Relaxed point defects in TbMgPb (I4/mmm)

Each is one defect in a periodic cell, named by the atoms that it adds and removes. Nearby atoms may have rearranged, and its site needn't be the most stable one. Unless it was free, the lattice is the bulk crystal's, which may come from another functional.

One Mg vacancy (Mg17Pb18Tb18), relaxed in r2SCAN:
53
Lattice="6.6665 6.6665 8.0219 6.6665 -6.6665 8.0219 26.666 0 16.0437" pbc="T T T"
Tb 6.666 -2.235 5.362
Tb 6.666 2.222 5.38
Pb 8.881 -0.005 5.823
Mg 8.769 -2.335 8.022
Mg 6.666 -0.038 8.022
Mg 11.08 -0.037 8.022
Mg 8.878 2.222 8.022
Mg 6.666 4.482 8.022
Pb 8.867 -4.444 10.232
Pb 8.881 -0.005 10.221
Pb 13.333 -0.008 10.213
Pb 8.881 4.45 10.221
Tb 11.095 -2.236 10.664
Tb 11.104 2.222 10.66
Tb 17.77 -4.444 13.405
Tb 13.333 0.013 13.383
Tb 17.761 0.014 13.401
Tb 22.238 0.014 13.401
Tb 17.761 4.43 13.401
Pb 15.548 -2.217 13.844
Pb 15.533 2.222 13.833
Pb 19.999 2.222 13.842
Pb 19.999 -2.214 13.853
Mg 19.999 -4.444 16.044
Mg 17.747 -2.185 16.044
Mg 22.252 -2.185 16.044
Mg 19.999 0.009 16.044
Mg 15.435 0.113 16.044
Mg 24.564 0.113 16.044
Mg 17.759 2.222 16.044
Mg 22.24 2.222 16.044
Mg 19.999 4.435 16.044
Pb 19.999 -2.214 18.235
Pb 24.451 -2.217 18.243
Pb 19.999 2.222 18.245
Pb 24.466 2.222 18.254
Tb 22.229 -4.444 18.682
Tb 17.761 0.014 18.686
Tb 22.238 0.014 18.686
Tb 26.666 0.013 18.704
Tb 22.238 4.43 18.686
Tb 28.904 -2.236 21.423
Tb 28.895 2.222 21.427
Pb 31.132 -4.444 21.855
Pb 26.666 -0.008 21.875
Pb 31.118 -0.005 21.866
Pb 31.118 4.45 21.866
Mg 31.23 -2.335 24.066
Mg 28.918 -0.037 24.066
Mg 31.121 2.222 24.066
Pb 31.118 -0.005 26.265
Tb 33.332 -2.235 26.726
Tb 33.332 2.222 26.707
